Relaxed surfaces of Hf2ZrO (Cc)

Miller indices refer to the conventional cell with roughly a = 9.7 Å, b = 5.6 Å, c = 6.1 Å, beta = 122.3°. A slab's termination, or an adsorbate's site, needn't be the most stable one. Unless it was free, the lattice is the bulk crystal's, which may come from another functional.

A (021) slab (12 Hf, 6 O and 6 Zr atoms), relaxed in r2SCAN with the first 15 atoms held:
24
Lattice="6.062 0 0 -2.5537 9.3404 0 0 0 21.363" pbc="T T F"
O 1.33 6.966 6.289
Hf 4.169 2.763 6.368
Hf 3.249 5.891 6.395
Zr 2.419 9.018 6.379
Zr 1.057 1.938 6.685
Hf 0.19 5.138 6.736
Hf -0.637 8.113 6.779
O 4.363 4.533 7.69
Zr 2.423 3.962 8.726
Hf 1.556 7.129 8.712
Hf 3.242 0.859 8.766
O 1.314 1.992 8.95
Hf -0.605 3.146 9.103
Zr -1.469 6.236 9.149
Hf 0.207 0.06 9.155
O 1.776 8.812 10.158
Zr -0.143 8.251 11.134
Hf 1.533 2.154 11.186
Hf 0.621 5.189 11.326
Hf 2.865 7.458 11.44
Zr 4.556 1.29 11.463
Hf 3.565 4.455 11.594
O -1.308 6.351 11.597
O 1.791 3.823 12.371

A (021) slab (12 Hf, 6 O and 6 Zr atoms), relaxed in r2SCAN with the first 9 atoms held:
24
Lattice="6.062 0 0 -2.5537 9.3404 0 0 0 21.363" pbc="T T F"
O 1.793 3.827 6.491
Hf 3.569 4.457 7.268
O -1.301 6.354 7.267
Zr 4.559 1.294 7.399
Hf 2.873 7.462 7.424
Hf 0.626 5.192 7.538
Hf 1.536 2.156 7.677
Zr -0.133 8.254 7.734
O 1.796 8.824 8.712
Hf 0.197 0.071 9.715
Hf -0.616 3.158 9.686
Zr -1.447 6.252 9.699
O 1.316 1.993 9.916
Hf 3.264 0.871 10.134
Zr 2.428 3.975 10.144
Hf 1.545 7.119 10.157
O 4.369 4.545 11.157
Hf 0.189 5.137 12.116
Hf -0.636 8.114 12.096
Zr 1.047 1.953 12.166
Hf 4.18 2.776 12.477
Hf 3.255 5.899 12.462
Zr 2.425 9.016 12.495
O 1.329 6.965 12.579

A (021) slab with CO added as an adsorbate (1 C, 12 Hf, 7 O and 6 Zr atoms), relaxed in r2SCAN with the first 9 atoms held:
26
Lattice="6.062 0 0 -2.5537 9.3404 0 0 0 21.363" pbc="T T F"
O 1.793 3.827 6.491
Hf 3.569 4.457 7.268
O -1.301 6.354 7.267
Zr 4.559 1.294 7.399
Hf 2.873 7.462 7.424
Hf 0.626 5.192 7.538
Hf 1.536 2.156 7.677
Zr -0.133 8.254 7.734
O 1.796 8.824 8.712
Hf 0.198 0.075 9.715
Hf -0.636 3.139 9.704
Zr -1.46 6.255 9.691
O 1.314 1.976 9.945
Hf 3.278 0.882 10.135
Hf 1.545 7.124 10.149
Zr 2.4 3.97 10.19
O 4.43 4.57 11.157
Hf 0.249 5.1 12.145
Hf -0.615 8.083 12.089
Zr 1.057 1.996 12.257
Hf 4.078 2.844 12.521
Hf 3.237 5.921 12.491
Zr 2.427 9.039 12.458
O 1.357 7.047 12.554
C 2.167 4.032 12.826
O 2.354 2.825 13.673

A (021) slab with CO added as an adsorbate (1 C, 12 Hf, 7 O and 6 Zr atoms), relaxed in r2SCAN with the first 15 atoms held:
26
Lattice="6.062 0 0 -2.5537 9.3404 0 0 0 21.363" pbc="T T F"
O 1.33 6.966 6.289
Hf 4.169 2.763 6.368
Hf 3.249 5.891 6.395
Zr 2.419 9.018 6.379
Zr 1.057 1.938 6.685
Hf 0.19 5.138 6.736
Hf -0.637 8.113 6.779
O 4.363 4.533 7.69
Zr 2.423 3.962 8.726
Hf 1.556 7.129 8.712
Hf 3.242 0.859 8.766
O 1.314 1.992 8.95
Hf -0.605 3.146 9.103
Zr -1.469 6.236 9.149
Hf 0.207 0.06 9.155
O 1.767 8.809 10.153
Zr -0.144 8.209 11.114
Hf 1.475 2.13 11.22
Hf 0.712 5.142 11.317
Hf 2.877 7.463 11.432
Zr 4.604 1.191 11.514
Hf 3.725 4.465 11.582
O -1.286 6.364 11.616
C -0.525 3.276 11.662
O 2.048 3.797 12.366
O -0.088 2.255 12.629

A (021) slab with CO added as an adsorbate (1 C, 12 Hf, 7 O and 6 Zr atoms), relaxed in r2SCAN with the first 15 atoms held:
26
Lattice="6.062 0 0 -2.5537 9.3404 0 0 0 21.363" pbc="T T F"
O 1.33 6.966 6.289
Hf 4.169 2.763 6.368
Hf 3.249 5.891 6.395
Zr 2.419 9.018 6.379
Zr 1.057 1.938 6.685
Hf 0.19 5.138 6.736
Hf -0.637 8.113 6.779
O 4.363 4.533 7.69
Zr 2.423 3.962 8.726
Hf 1.556 7.129 8.712
Hf 3.242 0.859 8.766
O 1.314 1.992 8.95
Hf -0.605 3.146 9.103
Zr -1.469 6.236 9.149
Hf 0.207 0.06 9.155
O 1.695 8.795 10.149
Hf 1.509 2.103 11.218
Zr -0.205 8.275 11.189
Hf 0.613 5.162 11.325
Hf 2.876 7.479 11.441
Zr 4.603 1.233 11.528
Hf 3.541 4.447 11.564
O -1.354 6.298 11.573
C 0.412 0.029 11.803
O 1.795 3.835 12.389
O 0.342 1.209 12.664

A (021) slab (16 Hf, 8 O and 8 Zr atoms), relaxed in r2SCAN with the first 16 atoms held:
32
Lattice="6.062 0 0 -2.5537 9.3404 0 0 0 23.8253" pbc="T T F"
O 1.329 6.972 6.304
Hf 4.169 2.764 6.379
Hf 3.258 5.887 6.401
Zr 2.418 9.013 6.378
Zr 1.061 1.92 6.697
Hf 0.202 5.14 6.751
Hf -0.644 8.12 6.777
O 4.367 4.531 7.7
Zr 2.423 3.962 8.726
Hf 1.556 7.129 8.712
Hf 3.242 0.859 8.766
O 1.314 1.992 8.95
Hf -0.605 3.146 9.103
Zr -1.469 6.236 9.149
Hf 0.207 0.06 9.155
O 1.796 8.824 10.151
Hf 1.511 2.082 11.17
Hf 0.665 5.167 11.234
Zr -0.145 8.282 11.19
O -1.261 6.305 11.433
Zr 4.569 1.23 11.624
Hf 3.7 4.375 11.617
Hf 2.868 7.45 11.633
O 1.751 3.771 12.597
Zr -0.16 3.222 13.609
Hf -1.012 6.476 13.65
Hf 0.615 0.151 13.781
Hf 2.844 2.436 13.897
Zr 1.994 5.571 13.93
O 4.742 1.319 14.054
Hf 0.994 8.773 14.057
O -0.777 8.133 14.853

A (021) slab (16 Hf, 8 O and 8 Zr atoms), relaxed in r2SCAN with the first 16 atoms held:
32
Lattice="6.062 0 0 -2.5537 9.3404 0 0 0 23.8253" pbc="T T F"
O -0.779 8.137 6.483
O 4.75 1.319 7.287
Hf 0.991 8.771 7.277
Hf 2.857 2.439 7.427
Zr 1.992 5.604 7.407
Hf 0.617 0.154 7.563
Zr -0.151 3.228 7.724
Hf -1.023 6.479 7.688
O 1.773 3.799 8.712
Zr 4.571 1.211 9.714
Hf 3.692 4.375 9.708
Hf 2.881 7.461 9.76
O -1.263 6.307 9.913
Hf 0.666 5.174 10.097
Zr -0.153 8.277 10.137
Hf 1.533 2.104 10.151
O 1.792 8.835 11.175
Hf 0.198 0.063 12.178
Hf -0.607 3.15 12.243
Zr -1.463 6.222 12.167
O 1.309 1.983 12.397
Hf 3.264 0.881 12.594
Zr 2.412 3.961 12.621
Hf 1.573 7.143 12.631
O 4.365 4.538 13.636
Hf -0.65 8.118 14.55
Zr 1.055 1.924 14.647
Hf 0.204 5.147 14.583
Hf 3.265 5.899 14.932
Hf 4.165 2.783 14.973
O 1.33 6.986 15.028
Zr 2.415 9.028 14.96

A (021) slab with CO added as an adsorbate (1 C, 16 Hf, 9 O and 8 Zr atoms), relaxed in r2SCAN with the first 16 atoms held:
34
Lattice="6.062 0 0 -2.5537 9.3404 0 0 0 23.8253" pbc="T T F"
O -0.779 8.137 6.483
O 4.75 1.319 7.287
Hf 0.991 8.771 7.277
Hf 2.857 2.439 7.427
Zr 1.992 5.604 7.407
Hf 0.617 0.154 7.563
Zr -0.151 3.228 7.724
Hf -1.023 6.479 7.688
O 1.773 3.799 8.712
Zr 4.571 1.211 9.714
Hf 3.692 4.375 9.708
Hf 2.881 7.461 9.76
O -1.263 6.307 9.913
Hf 0.666 5.174 10.097
Zr -0.153 8.277 10.137
Hf 1.533 2.104 10.151
O 1.788 8.838 11.168
Hf 0.197 0.073 12.173
Hf -0.631 3.135 12.246
Zr -1.475 6.217 12.161
O 1.301 1.973 12.423
Hf 3.272 0.893 12.591
Hf 1.572 7.152 12.616
Zr 2.381 3.962 12.666
O 4.427 4.56 13.634
Hf -0.63 8.091 14.531
Hf 0.257 5.11 14.615
Zr 1.058 1.983 14.733
Zr 2.421 9.053 14.918
Hf 4.068 2.862 15.022
Hf 3.246 5.921 14.959
O 1.35 7.061 14.989
C 2.157 4.04 15.303
O 2.337 2.827 16.155

A (021) slab with CO added as an adsorbate (1 C, 16 Hf, 9 O and 8 Zr atoms), relaxed in r2SCAN with the first 16 atoms held:
34
Lattice="6.062 0 0 -2.5537 9.3404 0 0 0 23.8253" pbc="T T F"
O 1.329 6.972 6.304
Hf 4.169 2.764 6.379
Hf 3.258 5.887 6.401
Zr 2.418 9.013 6.378
Zr 1.061 1.92 6.697
Hf 0.202 5.14 6.751
Hf -0.644 8.12 6.777
O 4.367 4.531 7.7
Zr 2.423 3.962 8.726
Hf 1.556 7.129 8.712
Hf 3.242 0.859 8.766
O 1.314 1.992 8.95
Hf -0.605 3.146 9.103
Zr -1.469 6.236 9.149
Hf 0.207 0.06 9.155
O 1.796 8.824 10.151
Hf 1.519 2.091 11.16
Hf 0.646 5.184 11.24
Zr -0.145 8.278 11.171
O -1.265 6.344 11.464
Zr 4.563 1.249 11.603
Hf 3.697 4.398 11.619
Hf 2.866 7.492 11.671
O 1.743 3.79 12.589
Zr -0.166 3.213 13.576
Hf -1.082 6.474 13.703
Hf 0.697 0.147 13.78
Hf 2.855 2.458 13.878
Zr 2.046 5.496 13.996
O 4.761 1.357 14.062
C 2.962 7.611 14.111
Hf 1.141 8.814 14.054
O -0.525 8.133 14.855
O 3.388 6.605 15.098

A (021) slab with CO added as an adsorbate (1 C, 16 Hf, 9 O and 8 Zr atoms), relaxed in r2SCAN with the first 16 atoms held:
34
Lattice="6.062 0 0 -2.5537 9.3404 0 0 0 23.8253" pbc="T T F"
O 1.329 6.972 6.304
Hf 4.169 2.764 6.379
Hf 3.258 5.887 6.401
Zr 2.418 9.013 6.378
Zr 1.061 1.92 6.697
Hf 0.202 5.14 6.751
Hf -0.644 8.12 6.777
O 4.367 4.531 7.7
Zr 2.423 3.962 8.726
Hf 1.556 7.129 8.712
Hf 3.242 0.859 8.766
O 1.314 1.992 8.95
Hf -0.605 3.146 9.103
Zr -1.469 6.236 9.149
Hf 0.207 0.06 9.155
O 1.796 8.824 10.151
Hf 1.524 2.08 11.156
Hf 0.68 5.17 11.238
Zr -0.155 8.296 11.186
O -1.26 6.314 11.448
Zr 4.582 1.222 11.613
Hf 2.85 7.435 11.615
Hf 3.724 4.372 11.661
O 1.695 3.751 12.6
Zr -0.208 3.238 13.654
Hf -1.047 6.421 13.69
Hf 0.608 0.118 13.786
Hf 2.865 2.432 13.895
O 4.708 1.257 14.018
Zr 2.046 5.516 14.012
Hf 0.963 8.752 14.024
C 3.912 4.321 14.271
O -0.77 8.139 14.88
O 3.861 5.503 15.129

A (021) slab with H added as an adsorbate (1 H, 16 Hf, 8 O and 8 Zr atoms), relaxed in r2SCAN with the first 16 atoms held:
33
Lattice="6.062 0 0 -2.5537 9.3404 0 0 0 23.8253" pbc="T T F"
O -0.779 8.137 6.483
O 4.75 1.319 7.287
Hf 0.991 8.771 7.277
Hf 2.857 2.439 7.427
Zr 1.992 5.604 7.407
Hf 0.617 0.154 7.563
Zr -0.151 3.228 7.724
Hf -1.023 6.479 7.688
O 1.773 3.799 8.712
Zr 4.571 1.211 9.714
Hf 3.692 4.375 9.708
Hf 2.881 7.461 9.76
O -1.263 6.307 9.913
Hf 0.666 5.174 10.097
Zr -0.153 8.277 10.137
Hf 1.533 2.104 10.151
O 1.792 8.834 11.182
Hf 0.193 0.064 12.194
Hf -0.605 3.149 12.226
Zr -1.456 6.214 12.166
O 1.311 1.985 12.396
Hf 3.258 0.879 12.599
Zr 2.4 3.967 12.608
Hf 1.575 7.142 12.632
O 4.352 4.527 13.635
Hf -0.671 8.122 14.542
Zr 1.071 1.915 14.628
Hf 0.203 5.153 14.573
Hf 4.148 2.793 14.936
Hf 3.268 5.896 14.938
O 1.335 6.989 15.014
Zr 2.38 8.998 15.012
H 5.435 1.487 15.885

A (021) slab with H added as an adsorbate (1 H, 16 Hf, 8 O and 8 Zr atoms), relaxed in r2SCAN with the first 16 atoms held:
33
Lattice="6.062 0 0 -2.5537 9.3404 0 0 0 23.8253" pbc="T T F"
O 1.329 6.972 6.304
Hf 4.169 2.764 6.379
Hf 3.258 5.887 6.401
Zr 2.418 9.013 6.378
Zr 1.061 1.92 6.697
Hf 0.202 5.14 6.751
Hf -0.644 8.12 6.777
O 4.367 4.531 7.7
Zr 2.423 3.962 8.726
Hf 1.556 7.129 8.712
Hf 3.242 0.859 8.766
O 1.314 1.992 8.95
Hf -0.605 3.146 9.103
Zr -1.469 6.236 9.149
Hf 0.207 0.06 9.155
O 1.796 8.824 10.151
Hf 1.508 2.078 11.178
Hf 0.658 5.176 11.238
Zr -0.147 8.281 11.185
O -1.268 6.306 11.435
Zr 4.574 1.219 11.615
Hf 3.695 4.38 11.627
Hf 2.871 7.46 11.626
O 1.743 3.776 12.573
Zr -0.163 3.239 13.599
Hf -1.012 6.485 13.654
Hf 0.601 0.149 13.791
Hf 2.859 2.459 13.915
Zr 1.994 5.582 13.946
O 4.725 1.327 14.04
Hf 0.99 8.785 14.053
O -0.785 8.143 14.852
H 1.596 3.748 14.983

A (021) slab with N added as an adsorbate (16 Hf, 1 N, 8 O and 8 Zr atoms), relaxed in r2SCAN with the first 16 atoms held:
33
Lattice="6.062 0 0 -2.5537 9.3404 0 0 0 23.8253" pbc="T T F"
O 1.329 6.972 6.304
Hf 4.169 2.764 6.379
Hf 3.258 5.887 6.401
Zr 2.418 9.013 6.378
Zr 1.061 1.92 6.697
Hf 0.202 5.14 6.751
Hf -0.644 8.12 6.777
O 4.367 4.531 7.7
Zr 2.423 3.962 8.726
Hf 1.556 7.129 8.712
Hf 3.242 0.859 8.766
O 1.314 1.992 8.95
Hf -0.605 3.146 9.103
Zr -1.469 6.236 9.149
Hf 0.207 0.06 9.155
O 1.796 8.824 10.151
Hf 1.511 2.133 11.162
Zr -0.149 8.281 11.191
Hf 0.68 5.195 11.296
O -1.286 6.323 11.463
Zr 4.524 1.225 11.615
Hf 3.7 4.356 11.648
Hf 2.834 7.451 11.595
O 1.791 3.781 12.659
Hf 0.674 0.2 13.504
Zr -0.16 3.136 13.579
Hf -1.02 6.505 13.644
Hf 2.826 2.341 13.937
N 3.147 7.556 13.874
Zr 1.994 5.553 14.041
Hf 1.241 8.583 14.017
O 4.742 1.234 14.057
O 0.542 6.846 14.9

A (021) slab with N added as an adsorbate (16 Hf, 1 N, 8 O and 8 Zr atoms), relaxed in r2SCAN with the first 16 atoms held:
33
Lattice="6.062 0 0 -2.5537 9.3404 0 0 0 23.8253" pbc="T T F"
O 1.329 6.972 6.304
Hf 4.169 2.764 6.379
Hf 3.258 5.887 6.401
Zr 2.418 9.013 6.378
Zr 1.061 1.92 6.697
Hf 0.202 5.14 6.751
Hf -0.644 8.12 6.777
O 4.367 4.531 7.7
Zr 2.423 3.962 8.726
Hf 1.556 7.129 8.712
Hf 3.242 0.859 8.766
O 1.314 1.992 8.95
Hf -0.605 3.146 9.103
Zr -1.469 6.236 9.149
Hf 0.207 0.06 9.155
O 1.796 8.824 10.151
Hf 1.533 2.088 11.15
Hf 0.698 5.186 11.228
Zr -0.15 8.286 11.219
O -1.274 6.337 11.441
Zr 4.58 1.184 11.626
Hf 3.726 4.37 11.615
Hf 2.858 7.426 11.596
O 1.827 3.762 12.589
Zr -0.168 3.255 13.485
Hf -0.929 6.332 13.61
Hf 0.678 0.24 13.7
O 4.832 1.296 13.959
Hf 2.832 2.36 13.993
Zr 1.986 5.484 14.043
Hf 1.128 8.69 14.142
N 2.258 0.583 14.87
O 0.657 6.85 14.873

A (021) slab (16 Hf, 8 O and 8 Zr atoms), relaxed in r2SCAN with the first 16 atoms held:
32
Lattice="6.062 0 0 -2.5537 9.3404 0 0 0 23.8253" pbc="T T F"
O 1.329 6.972 6.304
Hf 4.169 2.764 6.379
Hf 3.258 5.887 6.401
Zr 2.418 9.013 6.378
Zr 1.061 1.92 6.697
Hf 0.202 5.14 6.751
Hf -0.644 8.12 6.777
O 4.367 4.531 7.7
Zr 2.423 3.962 8.726
Hf 1.556 7.129 8.712
Hf 3.242 0.859 8.766
O 1.314 1.992 8.95
Hf -0.605 3.146 9.103
Zr -1.469 6.236 9.149
Hf 0.207 0.06 9.155
O 1.796 8.824 10.151
Hf 1.518 2.131 11.157
Zr -0.159 8.266 11.188
Hf 0.688 5.191 11.274
O -1.28 6.316 11.447
Zr 4.547 1.191 11.62
Hf 3.718 4.368 11.632
Hf 2.847 7.439 11.605
O 1.8 3.78 12.619
Hf 0.717 0.261 13.5
Zr -0.155 3.202 13.573
Hf -0.953 6.417 13.629
Hf 2.854 2.385 13.927
O 4.764 1.274 14.025
Hf 1.19 8.645 13.977
Zr 1.988 5.498 14.065
O 0.686 6.898 14.857
